Relaxed structures: P-62m NaO(0001) on P63/mmc MoTe2(0001)

2 cells of NaO(0001) on 6 of MoTe2(0001), with [11-20] along [1-100]; the film is strained by +0.6% and +0.6% in the plane and −0.2% along its normal. The learned potential PET-MAD placed the film on the substrate, for up to three pairs of terminations. DFT then relaxed up to 6 Å on each side of the interface, with the rest of the substrate held and the rest of the film rigid, and the same atoms of each slab alone.

The interface (24 Mo, 60 Na, 60 O and 48 Te atoms), relaxed in r2SCAN+rVV10:
192
Lattice="0 6.1415 0 -10.6375 0 0 0 0 64" pbc="T T F"
Te -8.87 1.024 6.744
Te -5.324 1.024 6.744
Te -1.778 1.024 6.744
Te -7.097 4.094 6.744
Te -3.551 4.094 6.744
Te -0.005 4.094 6.744
Mo -7.099 2.048 8.534
Mo -3.553 2.048 8.534
Mo -0.007 2.048 8.534
Mo -8.871 5.119 8.534
Mo -5.326 5.119 8.534
Mo -1.78 5.119 8.534
Te -8.87 1.024 10.328
Te -5.325 1.024 10.328
Te -1.779 1.024 10.328
Te -7.098 4.094 10.328
Te -3.552 4.094 10.328
Te -0.006 4.094 10.328
Te -7.092 2.047 13.806
Te -3.546 2.047 13.806
Te 0 2.047 13.806
Te -8.865 5.118 13.806
Te -5.319 5.118 13.806
Te -1.773 5.118 13.806
Mo -8.865 1.024 15.601
Mo -5.319 1.024 15.601
Mo -1.773 1.024 15.601
Mo -7.092 4.094 15.601
Mo -3.546 4.094 15.601
Mo 0 4.094 15.601
Te -7.092 2.047 17.396
Te -3.546 2.047 17.396
Te 0 2.047 17.396
Te -8.865 5.118 17.396
Te -5.319 5.118 17.396
Te -1.773 5.118 17.396
Te -8.865 1.024 20.925
Te -5.319 1.024 20.925
Te -1.773 1.024 20.925
Te -7.092 4.094 20.925
Te -3.546 4.094 20.925
Te 0 4.094 20.925
Mo -7.092 2.047 22.721
Mo -3.546 2.047 22.721
Mo 0 2.047 22.721
Mo -8.865 5.118 22.721
Mo -5.319 5.118 22.721
Mo -1.773 5.118 22.721
Te -8.865 1.024 24.516
Te -5.319 1.024 24.516
Te -1.773 1.024 24.516
Te -7.092 4.094 24.516
Te -3.546 4.094 24.516
Te 0 4.094 24.516
Te -10.599 2.05 27.968
Te -7.071 2.051 27.983
Te -3.512 2.051 27.97
Te -8.833 5.121 27.976
Te -5.29 5.118 27.967
Te -1.731 5.118 27.983
Mo -8.848 1.018 29.78
Mo -5.287 1.021 29.761
Mo -1.728 1.038 29.766
Mo -10.586 4.082 29.779
Mo -7.062 4.108 29.776
Mo -3.519 4.1 29.767
Te -3.515 2.033 31.543
Te -7.066 2.053 31.55
Te -1.719 5.127 31.539
Te -10.605 2.049 31.585
Te -8.829 5.12 31.581
Te -5.294 5.125 31.559
Na -3.345 4.009 34.008
Na -5.645 0.995 34.339
Na -1.664 0.738 34.585
O -3.747 6.073 34.892
O -1.454 3.183 35.068
O -4.887 5.155 35.115
O -2.728 2.511 35.468
O -6.569 2.221 35.981
O -0.092 0.104 36.191
Na -10.287 4.136 36.307
Na -2.986 4.54 36.625
Na -8.473 1.204 36.748
Na -4.33 1.401 36.715
Na -6.292 4.484 36.654
Na -1.183 1.837 36.961
O -1.012 5.71 37.302
O -6.352 2.372 37.47
O -9.944 2.533 38.093
O -8.048 5.511 38.096
O -4.515 5.557 38.157
O -2.821 2.577 38.268
Na -10.04 0.296 38.786
Na -7.968 3.391 38.844
Na -2.604 0.392 38.938
Na -6.314 0.607 38.878
Na -4.766 3.428 38.932
Na -1.026 3.81 38.94
O -9.912 2.498 39.627
O -8.092 5.545 39.634
O -4.532 5.578 39.69
O -2.793 2.532 39.793
O -6.338 2.511 40.35
O -1.019 5.582 40.35
Na -8.27 1.385 41.113
Na -4.404 1.39 41.114
Na -1.015 1.679 41.113
Na -9.723 4.461 41.114
Na -2.952 4.456 41.113
Na -6.334 4.749 41.113
O -6.337 2.51 41.877
O -1.018 5.581 41.877
O -9.881 2.51 42.538
O -2.79 2.509 42.537
O -8.109 5.58 42.537
O -4.563 5.58 42.538
Na -10.053 0.362 43.309
Na -2.622 0.367 43.31
Na -6.336 0.661 43.309
Na -7.941 3.437 43.31
Na -4.734 3.433 43.309
Na -1.018 3.732 43.309
O -9.883 2.509 44.082
O -2.792 2.51 44.081
O -8.11 5.581 44.081
O -4.564 5.58 44.082
O -6.338 2.511 44.742
O -1.019 5.582 44.742
Na -8.27 1.385 45.505
Na -4.404 1.39 45.505
Na -1.015 1.679 45.505
Na -9.723 4.461 45.505
Na -2.952 4.456 45.505
Na -6.334 4.749 45.505
O -6.337 2.51 46.269
O -1.018 5.581 46.269
O -9.881 2.51 46.93
O -2.79 2.509 46.929
O -8.109 5.58 46.929
O -4.563 5.58 46.93
Na -10.053 0.362 47.701
Na -2.622 0.367 47.702
Na -6.336 0.661 47.701
Na -7.941 3.437 47.702
Na -4.734 3.433 47.701
Na -1.018 3.732 47.701
O -9.883 2.509 48.474
O -2.792 2.51 48.473
O -8.11 5.581 48.473
O -4.564 5.58 48.474
O -6.338 2.511 49.134
O -1.019 5.582 49.134
Na -8.27 1.385 49.897
Na -4.404 1.39 49.897
Na -1.015 1.679 49.897
Na -9.723 4.461 49.897
Na -2.952 4.456 49.897
Na -6.334 4.749 49.897
O -6.337 2.51 50.661
O -1.018 5.581 50.661
O -8.091 5.573 51.223
O -9.893 2.5 51.307
O -2.829 2.511 51.428
O -4.553 5.612 51.409
Na -7.931 3.423 52.049
Na -10.048 0.359 52.08
Na -6.362 0.702 52.064
Na -4.781 3.458 52.112
Na -1.037 3.68 52.141
Na -2.571 0.375 52.186
O -9.862 2.471 52.839
O -8.119 5.59 52.752
O -4.593 5.628 52.944
O -2.833 2.499 52.969
O -6.366 2.59 53.535
O -1.012 5.492 53.622
Na -9.627 4.383 54.068
Na -3.072 4.42 54.197
Na -6.483 4.923 54.205
Na -4.495 1.423 54.258
Na -8.101 1.397 54.465
Na -0.593 1.509 54.544
O -5.954 2.919 54.975
O -1.511 5.678 55.06
O -8.741 5.658 55.618
O -9.65 2.707 55.783
O -7.314 6.015 56.047
Na -7.651 3.81 56.455
Na -0.064 4.657 56.475
Na -8.794 1.001 57.222
O -9.58 2.988 57.297

The strained slab of P-62m NaO(0001) alone (60 Na and 60 O atoms), relaxed in r2SCAN+rVV10:
120
Lattice="0 6.1415 0 -10.6375 0 0 0 0 38.4" pbc="T T F"
O -4.184 6.04 7.377
Na -3.411 4.05 7.452
Na -2.28 0.731 8.237
Na -5.321 1.55 8.18
O -1.934 2.941 8.65
O -4.274 5.758 8.889
O -3.361 2.57 9.067
O -6.736 2.539 9.647
O -0.612 5.985 9.738
Na -5.793 4.516 10.11
Na -2.723 4.476 10.207
Na -9.799 4.491 10.446
Na -8.356 1.346 10.505
Na -1.157 1.843 10.502
Na -4.308 1.312 10.603
O -6.307 2.429 11.11
O -1.016 5.662 11.177
O -9.889 2.559 11.769
O -8.151 5.581 11.767
O -4.52 5.54 11.862
O -2.783 2.51 11.955
Na -7.861 3.454 12.522
Na -2.593 0.342 12.65
Na -10.085 0.395 12.595
Na -6.335 0.604 12.559
Na -4.712 3.422 12.616
Na -1.026 3.778 12.634
O -9.847 2.548 13.304
O -8.131 5.586 13.307
O -4.554 5.564 13.395
O -2.749 2.501 13.484
O -6.314 2.509 14.05
O -0.996 5.579 14.05
Na -8.247 1.383 14.813
Na -4.381 1.388 14.813
Na -0.992 1.676 14.813
Na -9.7 4.459 14.813
Na -2.929 4.454 14.813
Na -6.311 4.747 14.813
O -6.314 2.507 15.577
O -0.995 5.578 15.577
O -9.858 2.507 16.237
O -2.767 2.507 16.237
O -8.085 5.577 16.237
O -4.539 5.578 16.237
Na -10.029 0.36 17.009
Na -2.599 0.364 17.01
Na -6.313 0.658 17.009
Na -7.918 3.435 17.01
Na -4.711 3.431 17.009
Na -0.994 3.729 17.009
O -9.86 2.507 17.781
O -2.768 2.508 17.781
O -8.087 5.579 17.781
O -4.541 5.577 17.781
O -6.314 2.509 18.442
O -0.996 5.579 18.442
Na -8.247 1.383 19.205
Na -4.381 1.388 19.205
Na -0.992 1.676 19.204
Na -9.7 4.459 19.205
Na -2.929 4.454 19.205
Na -6.311 4.747 19.204
O -6.314 2.507 19.968
O -0.995 5.578 19.968
O -9.858 2.507 20.629
O -2.767 2.507 20.629
O -8.085 5.577 20.629
O -4.539 5.578 20.629
Na -10.029 0.36 21.4
Na -2.599 0.364 21.402
Na -6.313 0.658 21.401
Na -7.918 3.435 21.402
Na -4.711 3.431 21.4
Na -0.994 3.729 21.401
O -9.86 2.507 22.173
O -2.768 2.508 22.173
O -8.087 5.579 22.173
O -4.541 5.577 22.173
O -6.314 2.509 22.834
O -0.996 5.579 22.834
Na -8.247 1.383 23.597
Na -4.381 1.388 23.597
Na -0.992 1.676 23.596
Na -9.7 4.459 23.597
Na -2.929 4.454 23.597
Na -6.311 4.747 23.596
O -6.314 2.507 24.36
O -0.995 5.578 24.36
O -8.068 5.571 24.923
O -9.869 2.498 25.007
O -2.806 2.509 25.128
O -4.529 5.61 25.109
Na -7.907 3.421 25.748
Na -10.025 0.357 25.78
Na -6.339 0.699 25.763
Na -4.758 3.455 25.812
Na -1.014 3.678 25.841
Na -2.548 0.372 25.886
O -9.839 2.468 26.539
O -8.096 5.588 26.452
O -4.57 5.626 26.644
O -2.81 2.497 26.669
O -6.343 2.588 27.235
O -0.989 5.49 27.322
Na -9.604 4.381 27.767
Na -3.049 4.417 27.896
Na -6.459 4.921 27.905
Na -4.472 1.421 27.958
Na -8.078 1.395 28.165
Na -0.569 1.507 28.244
O -5.931 2.917 28.675
O -1.487 5.676 28.76
O -8.718 5.656 29.317
O -9.627 2.705 29.482
O -7.291 6.013 29.746
Na -7.628 3.808 30.154
Na -0.041 4.655 30.175
Na -8.771 0.998 30.922
O -9.557 2.986 30.997
